Relaxed point defects in Mg2Ge3O8 (P4332)

Each is one defect in a periodic cell, named by the atoms that it adds and removes. Nearby atoms may have rearranged, and its site needn't be the most stable one. Unless it was free, the lattice is the bulk crystal's, which may come from another functional.

O in place of one Ge atom (Ge23Mg16O65, charge +1, atomic moments summing to 0.8 μB), loosely relaxed in r2SCAN:
104
Lattice="8.2496 8.2496 0 8.2496 0 -8.2496 0 8.2496 -8.2496" pbc="T T T"
Mg 10.308 10.329 -14.522
Mg 14.414 14.441 -14.372
Ge 7.207 9.297 -13.481
O 13.216 13.19 -13.493
O 9.045 9.365 -13.394
Ge 13.398 11.37 -13.394
Ge 11.327 13.41 -13.368
O 11.428 11.425 -13.327
O 7.089 7.426 -13.17
Mg 16.465 12.413 -12.412
Mg 8.274 12.358 -12.349
Ge 9.336 9.302 -11.578
O 11.144 9.39 -11.511
O 13.137 11.198 -11.508
O 11.135 13.194 -11.548
O 7.374 9.242 -11.447
Ge 11.299 11.308 -11.363
Ge 7.236 7.27 -11.345
O 9.421 11.127 -11.344
O 7.407 5.453 -11.19
O 5.35 7.438 -11.114
O 9.13 7.554 -11.129
Mg 10.339 6.222 -10.35
Mg 6.088 10.27 -10.383
Mg 14.403 10.348 -10.305
Mg 10.281 14.422 -10.3
O 7.386 3.358 -9.459
O 11.479 11.339 -9.505
O 7.133 7.175 -9.381
Ge 9.277 3.117 -9.305
Ge 7.225 5.178 -9.307
Ge 5.135 7.249 -9.301
Ge 13.404 7.211 -9.312
O 7.044 11.588 -9.285
O 9.193 5.093 -9.204
O 5.407 5.376 -9.176
Ge 7.26 13.429 -9.249
O 11.588 7.043 -9.113
O 3.312 7.09 -9.116
O 13.522 9.105 -9.086
O 9.202 9.557 -9.06
O 9.139 13.415 -9.07
O 5.285 9.125 -9.049
O 9.158 10.867 -8.781
Mg 8.252 0.081 -8.265
Mg 4.161 12.365 -8.288
Mg 4.229 4.2 -8.213
Mg 8.191 8.138 -8.062
O 9.401 3.28 -7.483
O 9.258 11.174 -7.468
O 7.453 5.353 -7.414
O 9.545 7.021 -7.33
O 1.263 7.199 -7.3
O 5.065 7.32 -7.317
O 13.322 7.306 -7.322
Ge 13.39 9.296 -7.274
O 7.411 13.589 -7.334
Ge 9.271 5.146 -7.205
O 2.932 5.248 -7.181
Ge 11.364 7.193 -7.223
Ge 3.098 7.287 -7.234
Ge 5.161 9.334 -7.232
Ge 9.219 13.63 -7.243
O 5.019 2.863 -7.065
O 11.264 5.228 -7.114
O 11.528 9.018 -7.094
O 3.29 9.091 -7.099
O 7.013 0.912 -7.035
O 7.024 9.162 -6.957
O 5.018 11.145 -7.032
Mg 6.205 6.175 -6.162
Mg 10.344 10.148 -6.112
O 1.177 4.937 -5.491
O 4.955 4.923 -5.372
O 9.446 4.999 -5.388
O 3.217 6.977 -5.364
O 5.242 1.13 -5.263
O 11.488 6.977 -5.322
Ge 5.169 3.109 -5.186
Ge 3.069 5.152 -5.207
O 5.233 9.381 -5.242
O 3.173 3.187 -5.113
Ge 7.193 9.288 -5.131
O 6.995 2.93 -5.03
O 9.015 9.4 -4.965
O 6.964 11.176 -4.979
O 7.071 7.387 -4.92
Mg 4.139 8.184 -4.13
Mg 12.348 8.232 -4.117
O 2.903 4.999 -3.39
O 2.854 1.225 -3.28
O 4.901 2.982 -3.312
O 7.294 9.179 -3.171
Ge 3.083 3.116 -3.113
Ge 7.23 7.186 -3.102
Ge 9.286 9.27 -3.089
O 1.112 3.018 -3.031
O 7.421 5.369 -2.887
O 5.339 7.311 -2.881
O 9.111 7.454 -2.944
O 2.919 3.271 -1.293
O 0.901 1.295 -1.219
O 7.123 7.149 -1.119
O 5.418 5.325 -0.893

Mg in place of one O atom (Ge24Mg17O63, charge +2), loosely relaxed in r2SCAN:
104
Lattice="8.2496 8.2496 0 8.2496 0 -8.2496 0 8.2496 -8.2496" pbc="T T T"
Mg 10.836 10.675 -14.942
Mg 14.405 14.399 -14.408
Ge 7.578 9.568 -13.671
O 13.198 13.161 -13.514
Mg 9.234 7.181 -13.394
Ge 13.363 11.352 -13.357
Ge 11.321 13.45 -13.371
O 11.375 11.445 -13.266
O 7.251 7.207 -13.2
Mg 16.423 12.376 -12.374
Mg 12.342 8.253 -12.338
O 11.127 13.215 -11.557
O 10.991 9.436 -11.537
O 13.11 11.158 -11.488
Ge 7.127 7.228 -11.383
O 9.206 7.431 -11.364
O 7.394 9.141 -11.306
Ge 11.291 11.335 -11.327
O 7.352 5.418 -11.166
O 5.285 7.398 -11.15
O 9.3 11.193 -11.208
Ge 9.247 9.255 -11.067
Mg 10.307 14.483 -10.361
Mg 10.359 6.195 -10.3
Mg 6.177 10.325 -10.285
Mg 14.397 10.33 -10.276
O 7.367 3.354 -9.458
O 11.121 11.467 -9.498
O 7.12 7.154 -9.407
O 7.391 11.592 -9.382
Ge 9.241 3.122 -9.305
Ge 7.192 5.172 -9.295
Ge 5.12 7.225 -9.32
Ge 13.398 7.267 -9.292
O 9.177 9.491 -9.266
Ge 7.211 13.434 -9.289
O 9.18 5.093 -9.203
O 5.364 5.356 -9.168
Ge 9.259 11.347 -9.199
O 3.29 7.064 -9.107
O 11.579 7.083 -9.092
O 13.471 9.139 -9.061
O 9.203 13.349 -9.142
O 5.266 9.097 -9.043
Mg 12.385 12.36 -8.29
Mg 8.208 8.219 -8.136
O 9.344 3.3 -7.473
O 7.445 5.369 -7.422
O 9.404 11.528 -7.382
O 7.433 13.56 -7.387
O 9.538 7.063 -7.349
Ge 3.105 7.183 -7.252
O 5.047 7.278 -7.286
O 13.339 7.321 -7.317
O 7.06 0.984 -7.159
Ge 9.258 5.193 -7.214
O 1.224 7.092 -7.206
Ge 11.356 7.251 -7.208
Ge 5.141 9.267 -7.222
Ge 13.438 9.326 -7.227
Ge 9.238 13.372 -7.199
O 11.251 5.22 -7.121
O 2.975 5.252 -7.104
O 3.253 8.97 -7.081
O 5.004 2.903 -7.039
O 11.561 9.06 -7.005
O 6.999 9.192 -6.981
O 4.749 11.083 -7.036
Mg 10.313 10.279 -6.187
Mg 6.232 6.157 -6.146
O 9.45 5.077 -5.395
O 5.428 1.163 -5.272
O 4.98 4.957 -5.28
O 1.154 5.127 -5.338
O 3.081 7 -5.27
O 11.521 7.001 -5.326
Ge 5.221 3.114 -5.162
Ge 7.209 9.306 -5.154
O 5.209 9.384 -5.249
O 7.048 3.104 -5.072
O 3.177 3.212 -5.062
Ge 3.142 5.129 -5.116
O 9.026 9.462 -4.994
O 6.931 11.192 -5.041
O 7.068 7.422 -4.931
Mg 4.151 0.081 -4.194
Mg 8.293 4.216 -4.112
O 2.872 1.227 -3.268
O 4.947 2.949 -3.277
O 2.97 4.987 -3.305
O 7.302 9.226 -3.189
Ge 3.121 3.093 -3.064
Ge 7.217 7.241 -3.108
Ge 9.299 9.296 -3.115
O 1.132 3.035 -3.016
O 9.103 7.484 -2.965
O 7.397 5.421 -2.904
O 5.329 7.391 -2.867
O 0.923 1.298 -1.235
O 2.919 3.245 -1.234
O 7.137 7.165 -1.128
O 5.407 5.375 -0.935
Mg 4.181 4.207 -0.095
Mg 0.06 0.053 -0.046

Mg in place of one O atom (Ge24Mg17O63, charge +4), loosely relaxed in r2SCAN:
104
Lattice="8.2496 8.2496 0 8.2496 0 -8.2496 0 8.2496 -8.2496" pbc="T T T"
Mg 10.938 10.764 -15.078
Mg 14.414 14.406 -14.431
O 13.203 13.188 -13.529
Mg 9.322 7.084 -13.366
Ge 6.974 9.317 -13.399
Ge 13.381 11.374 -13.381
Ge 11.303 13.435 -13.396
O 11.383 11.451 -13.303
O 7.301 7.414 -13.215
O 11.036 9.424 -11.578
O 11.138 13.231 -11.573
O 7.467 9.214 -11.529
O 13.121 11.182 -11.512
O 9.2 7.451 -11.357
Ge 11.316 11.367 -11.357
Ge 7.18 7.196 -11.325
O 7.375 5.414 -11.217
O 5.352 7.444 -11.166
O 9.334 11.167 -11.238
Ge 9.356 9.264 -11.014
Mg 10.291 14.478 -10.365
Mg 10.373 6.167 -10.275
Mg 14.402 10.342 -10.319
Mg 6.195 10.36 -10.28
O 7.344 3.352 -9.462
O 11.134 11.451 -9.516
O 7.163 7.176 -9.431
O 7.423 11.609 -9.401
Ge 9.219 3.111 -9.285
Ge 7.193 5.155 -9.294
Ge 5.123 7.244 -9.321
Ge 13.429 7.257 -9.312
O 9.124 9.498 -9.269
Ge 7.243 13.454 -9.297
O 9.156 5.08 -9.208
O 5.373 5.38 -9.204
Ge 9.277 11.372 -9.195
O 3.295 7.08 -9.129
O 11.604 7.084 -9.108
O 5.306 9.105 -9.06
O 13.561 9.139 -9.059
O 9.227 13.357 -9.133
Mg 12.401 12.369 -8.3
Mg 8.277 0.079 -8.234
Mg 8.213 8.211 -8.102
O 9.31 3.286 -7.457
O 7.422 5.365 -7.43
O 9.532 7.033 -7.376
O 9.426 11.535 -7.386
O 7.457 13.583 -7.381
Ge 3.112 7.21 -7.268
O 5.055 7.29 -7.311
O 13.33 7.343 -7.308
Ge 13.344 9.313 -7.275
Ge 9.236 5.173 -7.208
O 1.235 7.117 -7.166
Ge 11.337 7.229 -7.23
Ge 5.167 9.285 -7.229
Ge 9.257 13.373 -7.197
O 11.241 5.193 -7.136
O 2.99 5.268 -7.099
O 3.272 8.992 -7.079
O 11.502 9.058 -7.1
O 4.791 11.107 -7.065
O 5.011 2.877 -7.013
O 7.017 9.205 -6.987
O 7.058 0.91 -6.932
Mg 6.238 6.194 -6.156
Mg 10.309 10.277 -6.189
O 9.424 5.054 -5.396
O 11.477 6.99 -5.356
O 5.009 4.969 -5.28
O 1.159 5.114 -5.33
O 3.107 7 -5.258
O 5.229 9.404 -5.268
O 5.164 1.1 -5.214
Ge 7.224 9.32 -5.159
O 3.181 3.221 -5.062
Ge 5.137 3.152 -5.14
Ge 3.158 5.138 -5.11
O 6.942 11.203 -5.057
O 6.994 2.9 -4.991
O 9.038 9.49 -4.977
O 7.081 7.436 -4.944
Mg 8.261 4.159 -4.139
Mg 4.154 8.249 -4.114
Mg 12.237 8.223 -4.088
Mg 8.201 12.324 -4.132
O 4.937 2.962 -3.263
O 2.98 4.984 -3.299
O 2.853 1.242 -3.207
O 7.309 9.23 -3.196
Ge 7.247 7.238 -3.128
Ge 9.278 9.304 -3.091
O 1.138 3.041 -2.981
Ge 3.109 3.094 -3.016
O 9.122 7.49 -2.984
O 7.429 5.416 -2.917
O 5.361 7.39 -2.874
O 0.884 1.294 -1.207
O 2.914 3.251 -1.186
O 7.167 7.17 -1.127
O 5.441 5.388 -0.94
Mg 4.218 4.237 -0.113

Mg in place of one O atom (Ge24Mg17O63, charge -2), loosely relaxed in r2SCAN:
104
Lattice="8.2496 8.2496 0 8.2496 0 -8.2496 0 8.2496 -8.2496" pbc="T T T"
Mg 12.31 12.311 -16.456
Mg 9.722 9.521 -15.284
Mg 14.502 14.581 -14.439
Ge 7.27 9.292 -13.456
O 9.141 9.627 -13.371
Ge 13.364 11.464 -13.445
O 13.585 13.334 -13.398
Mg 10.214 11.476 -13.297
O 7.231 7.435 -13.189
Ge 11.659 13.58 -13.083
Mg 12.299 8.252 -12.427
Mg 16.432 12.365 -12.41
Mg 12.246 16.229 -12.216
O 7.405 9.241 -11.503
O 11.134 9.467 -11.504
O 11.671 14.401 -11.487
Ge 7.324 7.246 -11.355
O 9.19 7.515 -11.265
Ge 9.345 9.364 -11.324
O 9.09 11.258 -11.295
O 7.452 5.416 -11.164
Ge 11.721 11.454 -11.152
O 5.514 7.579 -11.069
Mg 10.321 6.185 -10.38
Mg 6.143 10.244 -10.333
O 13.258 11.495 -10.29
Mg 10.346 14.484 -10.209
Mg 14.601 10.275 -10.127
O 9.129 9.543 -9.451
O 7.248 7.156 -9.388
Ge 13.296 7.204 -9.357
O 7.266 11.565 -9.385
O 10.938 11.659 -9.432
O 7.501 3.336 -9.326
Ge 7.268 5.172 -9.282
Ge 5.201 7.26 -9.287
Ge 9.16 11.37 -9.311
Ge 7.071 13.372 -9.255
Ge 9.34 3.13 -9.215
O 9.233 5.063 -9.187
O 11.493 7.194 -9.217
O 9.051 13.391 -9.193
O 5.466 5.45 -9.096
O 13.599 9.042 -9.058
O 3.371 7.15 -9.043
O 5.335 9.114 -8.991
Mg 12.544 12.236 -8.519
Mg 8.293 8.299 -8.24
O 9.594 3.212 -7.367
O 7.473 5.284 -7.425
O 11.138 5.339 -7.383
O 13.299 7.294 -7.395
O 9.257 11.531 -7.446
O 7.431 13.661 -7.396
O 9.437 7.101 -7.293
O 1.303 7.177 -7.349
Ge 11.268 7.22 -7.301
O 5.134 7.297 -7.283
Ge 13.353 9.229 -7.262
O 2.978 5.213 -7.181
Ge 3.181 7.185 -7.2
O 11.467 9.071 -7.215
Ge 5.22 9.293 -7.166
Ge 9.247 13.398 -7.228
O 5.004 2.805 -7.102
Ge 9.286 5.201 -7.108
O 5.116 11.119 -7.111
O 7.16 0.832 -7.034
O 3.323 9.025 -6.992
O 7.136 9.171 -6.996
Mg 10.222 10.254 -6.287
Mg 6.248 6.122 -6.165
O 11.554 7.078 -5.516
O 9.073 4.848 -5.36
O 1.181 5.008 -5.404
O 5.234 1.02 -5.311
O 4.965 4.847 -5.338
O 3.234 6.914 -5.331
O 5.365 9.102 -5.294
Ge 5.092 3.002 -5.232
Ge 3.08 5.101 -5.188
Ge 7.233 9.24 -5.169
O 6.903 2.87 -5.112
O 3.134 3.11 -5.108
O 7.2 7.311 -4.917
O 9.064 9.377 -4.944
O 6.965 11.092 -4.934
Mg 7.882 4.136 -4.081
O 2.919 4.908 -3.361
O 4.906 2.877 -3.324
O 2.848 1.145 -3.181
Ge 3.093 3.027 -3.1
Ge 7.153 7.18 -3.116
O 7.317 9.146 -3.13
Ge 9.28 9.227 -3.062
O 1.097 2.934 -2.967
O 7.18 5.371 -2.883
O 5.259 7.352 -2.929
O 9.028 7.443 -2.753
O 2.948 3.176 -1.284
O 6.974 7.059 -1.175
O 0.922 1.258 -0.997
O 5.256 5.3 -0.891
Mg 8.145 8.049 -0.146

Mg in place of one O atom (Ge24Mg17O63, charge -4), loosely relaxed in r2SCAN:
104
Lattice="8.2496 8.2496 0 8.2496 0 -8.2496 0 8.2496 -8.2496" pbc="T T T"
Mg 8.249 8.279 -16.455
Mg 14.568 14.394 -14.555
Mg 10.298 10.369 -14.459
Ge 7.824 9.464 -13.867
O 13.263 13.244 -13.607
Ge 13.492 11.435 -13.408
Ge 11.41 13.467 -13.396
Mg 9.133 7.087 -13.319
O 11.515 11.491 -13.329
O 7.243 6.584 -12.994
Mg 4.175 8.252 -12.356
Mg 8.099 4.266 -12.28
Mg 12.373 8.276 -12.344
O 11.324 13.312 -11.584
O 13.292 11.368 -11.515
Ge 9.317 9.166 -11.44
Ge 7.144 7.104 -11.289
O 11.386 9.564 -11.347
Ge 11.442 11.388 -11.309
O 9.099 7.144 -11.218
O 9.503 11.461 -11.244
O 5.273 7.271 -11.08
O 7.3 8.911 -11.112
O 7.185 5.258 -10.917
Mg 6.223 10.266 -10.419
Mg 10.342 14.426 -10.351
Mg 10.384 6.086 -10.307
Mg 14.386 10.348 -10.247
O 7.444 11.522 -9.596
O 9.3 9.502 -9.493
O 11.221 11.605 -9.487
O 7.38 3.27 -9.28
O 3.318 7.224 -9.289
Ge 13.385 7.219 -9.325
Ge 9.34 11.32 -9.344
Ge 7.183 13.317 -9.318
Ge 9.279 3.093 -9.247
O 9.164 5.072 -9.155
O 7.085 7.067 -9.225
Ge 5.138 7.261 -9.245
O 9.16 13.366 -9.157
Ge 7.136 5.104 -9.12
O 11.57 7.033 -9.135
O 13.403 9.091 -9.136
O 5.368 9.167 -9.082
O 5.32 5.37 -8.917
Mg 8.299 8.314 -8.334
Mg 4.172 12.32 -8.247
Mg 4.017 4.214 -8.146
O 9.505 3.367 -7.459
O 9.384 11.434 -7.493
O 7.28 13.142 -7.469
O 9.513 7.075 -7.378
Ge 2.834 7.73 -7.43
O 6.926 1.099 -7.331
O 7.462 5.278 -7.268
O 13.321 7.299 -7.349
O 5.021 7.471 -7.284
Ge 13.357 9.343 -7.272
Ge 5.285 9.41 -7.271
Ge 9.296 5.201 -7.192
Ge 11.347 7.243 -7.247
O 11.446 9.055 -7.209
O 3.463 9.503 -7.21
Ge 9.13 13.307 -7.175
O 4.949 2.924 -7.103
O 11.293 5.284 -7.141
O 2.796 5.205 -7.043
O 0.459 6.841 -7.001
O 7.149 9.166 -6.984
O 5.268 11.24 -7.047
Mg 6.13 6.229 -6.209
Mg 10.303 10.28 -6.216
O 5.032 1.174 -5.373
O 4.951 4.93 -5.354
O 9.513 5.074 -5.369
O 1.136 4.965 -5.294
O 11.491 7.044 -5.349
Ge 5.194 3.042 -5.212
Ge 3.082 5.168 -5.168
Ge 7.253 9.306 -5.154
O 5.308 9.424 -5.24
O 7.028 3.008 -5.088
O 3.158 3.181 -5.073
O 2.958 6.989 -4.964
O 9.074 9.401 -4.962
O 7.061 11.191 -4.985
O 7.077 7.404 -4.934
Mg 8.27 4.155 -4.167
O 4.947 2.926 -3.309
O 2.994 4.917 -3.321
O 2.867 1.205 -3.228
O 7.305 9.196 -3.157
Ge 3.125 3.082 -3.108
Ge 7.217 7.205 -3.106
Ge 9.297 9.283 -3.073
O 1.081 3.013 -2.98
O 7.369 5.39 -2.955
O 5.342 7.324 -2.904
O 9.104 7.451 -2.944
O 2.933 3.25 -1.278
O 0.931 1.253 -1.194
O 7.105 7.104 -1.128
O 5.353 5.299 -0.983

Mg in place of one O atom (Ge24Mg17O63, charge +3, atomic moments summing to 0.6 μB), loosely relaxed in r2SCAN:
104
Lattice="8.2496 8.2496 0 8.2496 0 -8.2496 0 8.2496 -8.2496" pbc="T T T"
Mg 10.888 10.72 -15.011
Mg 14.412 14.41 -14.418
Ge 7.257 9.4 -13.501
O 13.203 13.177 -13.525
Mg 9.282 7.138 -13.381
Ge 13.372 11.365 -13.372
Ge 11.314 13.445 -13.383
O 11.38 11.449 -13.285
O 7.262 7.336 -13.211
Mg 12.372 8.256 -12.351
Mg 16.437 12.348 -12.378
O 11.009 9.43 -11.557
O 11.136 13.223 -11.565
O 13.116 11.167 -11.503
Ge 7.147 7.214 -11.351
O 9.189 7.444 -11.36
O 7.41 9.184 -11.419
Ge 11.305 11.351 -11.343
O 7.358 5.418 -11.198
O 5.311 7.409 -11.155
O 9.317 11.183 -11.226
Ge 9.292 9.266 -11.049
Mg 10.3 14.48 -10.365
Mg 10.362 6.188 -10.291
Mg 6.182 10.348 -10.28
Mg 14.399 10.334 -10.299
O 7.355 3.353 -9.462
O 11.127 11.459 -9.508
O 7.139 7.166 -9.424
O 7.408 11.602 -9.389
Ge 9.23 3.118 -9.296
Ge 7.193 5.163 -9.297
Ge 5.117 7.232 -9.319
Ge 13.413 7.261 -9.305
O 9.146 9.496 -9.274
Ge 7.228 13.445 -9.293
O 9.166 5.088 -9.211
O 5.369 5.366 -9.182
Ge 9.268 11.36 -9.197
O 3.289 7.071 -9.116
O 11.591 7.085 -9.103
O 5.284 9.1 -9.053
O 13.513 9.138 -9.06
O 9.215 13.353 -9.137
Mg 12.395 12.358 -8.29
Mg 8.21 8.217 -8.123
O 9.327 3.297 -7.467
O 7.435 5.369 -7.428
O 9.536 7.051 -7.367
O 9.417 11.53 -7.383
O 7.445 13.573 -7.382
Ge 3.109 7.194 -7.259
O 5.05 7.282 -7.299
O 13.329 7.325 -7.317
Ge 9.248 5.186 -7.213
O 1.231 7.102 -7.186
Ge 11.348 7.241 -7.22
Ge 5.153 9.275 -7.227
Ge 13.401 9.316 -7.248
Ge 9.247 13.371 -7.197
O 7.049 0.922 -7.053
O 11.246 5.209 -7.129
O 2.984 5.258 -7.099
O 3.262 8.979 -7.076
O 4.77 11.095 -7.052
O 5.013 2.887 -7.02
O 11.542 9.059 -7.041
O 7.007 9.197 -6.986
Mg 6.234 6.175 -6.152
Mg 10.315 10.279 -6.185
O 9.439 5.07 -5.397
O 4.998 4.96 -5.278
O 1.154 5.125 -5.333
O 3.095 7.001 -5.262
O 11.501 6.998 -5.34
O 5.221 9.394 -5.261
O 5.337 1.126 -5.233
Ge 7.217 9.312 -5.158
Ge 5.186 3.129 -5.145
O 3.186 3.216 -5.06
Ge 3.153 5.135 -5.113
O 6.936 11.197 -5.051
O 7.026 2.996 -5.012
O 9.033 9.477 -4.987
O 7.075 7.429 -4.938
Mg 8.28 4.19 -4.13
Mg 12.329 8.284 -4.147
O 4.938 2.958 -3.265
O 2.972 4.986 -3.303
O 2.863 1.235 -3.242
O 7.307 9.229 -3.194
Ge 7.232 7.24 -3.118
Ge 9.289 9.3 -3.105
O 1.136 3.037 -3
Ge 3.113 3.094 -3.039
O 9.112 7.487 -2.974
O 7.415 5.419 -2.911
O 5.344 7.393 -2.873
O 0.905 1.298 -1.222
O 2.915 3.248 -1.21
O 7.153 7.167 -1.128
O 5.425 5.38 -0.942
Mg 4.198 4.225 -0.104
Mg 0.049 0.064 -0.017

Mg in place of one O atom (Ge24Mg17O63, charge -1, atomic moments summing to 0.8 μB), loosely relaxed in r2SCAN:
104
Lattice="8.2496 8.2496 0 8.2496 0 -8.2496 0 8.2496 -8.2496" pbc="T T T"
Mg 12.301 12.323 -16.405
Mg 9.758 9.469 -15.319
Mg 14.482 14.54 -14.434
Ge 7.245 9.269 -13.471
Mg 9.986 11.485 -13.453
O 13.429 13.298 -13.49
O 9.128 9.574 -13.404
Ge 13.453 11.435 -13.375
O 7.201 7.411 -13.184
Ge 11.561 13.58 -13.052
Mg 12.25 16.226 -12.207
O 7.413 9.248 -11.52
O 11.166 9.527 -11.549
O 11.694 14.366 -11.461
Ge 9.345 9.386 -11.385
O 9.131 11.283 -11.412
Ge 7.335 7.258 -11.35
O 9.215 7.538 -11.288
Ge 11.802 11.356 -11.296
O 7.477 5.424 -11.168
O 5.522 7.604 -11.056
Mg 10.309 6.183 -10.381
O 13.28 11.468 -10.358
Mg 6.143 10.235 -10.34
Mg 10.366 14.477 -10.183
Mg 14.618 10.25 -10.075
O 10.949 11.798 -9.652
O 9.18 9.587 -9.513
O 7.268 7.17 -9.391
Ge 9.196 11.412 -9.382
O 7.301 11.564 -9.433
O 7.505 3.341 -9.312
Ge 7.264 5.176 -9.289
Ge 13.283 7.188 -9.341
Ge 5.214 7.275 -9.277
Ge 9.344 3.12 -9.174
O 9.242 5.057 -9.155
O 11.482 7.151 -9.191
Ge 7.07 13.368 -9.244
O 9.039 13.411 -9.195
O 5.464 5.455 -9.131
O 13.554 9.031 -9.053
O 3.388 7.171 -9.033
O 5.352 9.137 -8.964
Mg 12.534 12.233 -8.581
Mg 8.306 8.365 -8.272
O 9.35 11.528 -7.52
O 7.445 5.293 -7.439
O 13.268 7.283 -7.364
O 7.437 13.624 -7.378
O 9.584 3.19 -7.313
O 11.115 5.323 -7.287
O 9.424 7.131 -7.324
O 1.317 7.167 -7.34
Ge 11.258 7.22 -7.277
O 5.159 7.299 -7.269
Ge 13.339 9.223 -7.255
O 2.997 5.21 -7.195
Ge 3.202 7.163 -7.191
O 11.454 9.062 -7.205
Ge 9.263 13.391 -7.236
O 4.977 2.803 -7.12
Ge 9.246 5.262 -7.121
Ge 5.227 9.286 -7.141
O 7.114 0.804 -7.042
O 7.143 9.196 -6.981
O 5.037 11.114 -6.996
O 3.348 9.002 -6.949
Mg 10.233 10.264 -6.28
Mg 6.255 6.118 -6.149
O 11.472 7.069 -5.475
O 8.996 4.932 -5.368
O 1.204 4.98 -5.418
O 5.215 1.016 -5.302
O 4.977 4.837 -5.326
O 3.25 6.895 -5.322
O 5.384 9.16 -5.253
Ge 5.089 2.993 -5.24
Ge 3.095 5.082 -5.177
Ge 7.266 9.237 -5.154
O 6.908 2.856 -5.137
O 3.143 3.103 -5.093
O 7.187 7.329 -4.902
O 9.085 9.384 -4.926
O 7.025 11.124 -4.94
Mg 4.067 8.234 -4.184
Mg 0.011 4.11 -4.121
Mg 7.816 4.16 -4.079
O 4.919 2.882 -3.319
O 2.908 4.896 -3.349
O 2.863 1.14 -3.148
Ge 3.111 3.022 -3.065
Ge 7.15 7.193 -3.095
O 7.328 9.158 -3.118
Ge 9.297 9.222 -3.042
O 1.114 2.918 -2.925
O 7.163 5.389 -2.866
O 5.252 7.353 -2.912
O 9.03 7.442 -2.729
O 2.954 3.177 -1.243
O 6.957 7.059 -1.151
O 0.926 1.252 -0.949
O 5.257 5.283 -0.859
Mg 8.145 8.025 -0.126

Mg in place of one O atom (Ge24Mg17O63, charge -3, atomic moments summing to 0.6 μB), loosely relaxed in r2SCAN:
104
Lattice="8.2496 8.2496 0 8.2496 0 -8.2496 0 8.2496 -8.2496" pbc="T T T"
Mg 8.231 8.245 -16.453
Mg 14.567 14.404 -14.529
Mg 10.325 10.342 -14.434
Ge 7.711 9.63 -13.863
O 13.281 13.233 -13.587
Ge 13.499 11.419 -13.403
Ge 11.409 13.448 -13.399
Mg 9.198 7.09 -13.33
O 11.512 11.476 -13.323
O 7.219 6.993 -13.099
Mg 4.187 8.253 -12.383
Mg 12.379 8.268 -12.326
Mg 8.155 4.147 -12.242
O 11.317 13.305 -11.587
O 13.294 11.37 -11.515
Ge 9.398 9.174 -11.433
Ge 7.171 7.182 -11.324
O 11.41 9.568 -11.311
O 9.5 11.44 -11.253
Ge 11.449 11.398 -11.291
O 9.112 7.171 -11.227
O 7.341 8.996 -11.214
O 5.302 7.312 -11.099
O 7.232 5.315 -11.028
Mg 6.23 10.273 -10.422
Mg 10.38 6.091 -10.311
Mg 14.377 10.334 -10.255
Mg 10.338 14.409 -10.343
O 7.439 11.522 -9.587
O 9.303 9.495 -9.503
O 11.21 11.624 -9.476
O 7.386 3.287 -9.343
O 7.114 7.084 -9.282
O 3.336 7.208 -9.302
Ge 13.374 7.213 -9.309
Ge 5.16 7.264 -9.274
Ge 9.329 11.318 -9.339
Ge 7.167 13.314 -9.3
Ge 9.285 3.065 -9.236
O 9.184 5.034 -9.158
Ge 7.157 5.124 -9.201
O 11.558 7.036 -9.126
O 13.405 9.096 -9.115
O 5.387 9.166 -9.081
O 9.147 13.355 -9.146
O 5.342 5.371 -8.995
Mg 8.314 8.305 -8.323
Mg 4.034 4.244 -8.157
Mg 4.176 12.311 -8.246
Ge 2.874 7.694 -7.474
O 9.353 11.424 -7.489
O 7.269 13.15 -7.45
O 9.452 3.306 -7.425
O 9.512 7.047 -7.375
O 6.913 1.048 -7.272
O 7.453 5.285 -7.328
O 13.306 7.293 -7.339
O 5.028 7.45 -7.309
Ge 13.318 9.344 -7.272
Ge 5.293 9.396 -7.268
Ge 9.279 5.173 -7.19
Ge 11.341 7.224 -7.24
O 11.438 9.045 -7.167
O 3.451 9.46 -7.211
Ge 9.118 13.299 -7.161
O 4.933 2.923 -7.109
O 11.278 5.251 -7.136
O 2.779 5.171 -7.021
O 0.483 6.842 -7.001
O 7.15 9.149 -6.981
O 5.254 11.221 -7.038
Mg 6.142 6.211 -6.21
Mg 10.278 10.283 -6.214
O 5.11 1.197 -5.365
O 4.913 4.949 -5.36
O 9.504 5.042 -5.372
O 11.492 7.024 -5.35
O 1.085 4.987 -5.266
Ge 5.153 3.086 -5.215
Ge 3.057 5.168 -5.152
O 5.306 9.405 -5.238
O 3.145 3.169 -5.06
O 6.991 3.151 -5.143
Ge 7.255 9.277 -5.148
O 7.063 11.162 -4.982
O 2.964 6.983 -4.941
O 7.075 7.385 -4.923
O 9.075 9.384 -4.947
Mg 8.263 4.2 -4.126
O 4.949 2.933 -3.313
O 2.967 4.889 -3.309
O 2.88 1.178 -3.216
Ge 3.129 3.055 -3.087
Ge 7.205 7.202 -3.089
O 7.311 9.179 -3.146
Ge 9.309 9.247 -3.059
O 1.104 2.962 -2.958
O 7.348 5.393 -2.928
O 5.334 7.329 -2.884
O 9.099 7.428 -2.926
O 2.934 3.211 -1.253
O 0.924 1.227 -1.166
O 7.085 7.104 -1.111
O 5.34 5.296 -0.973
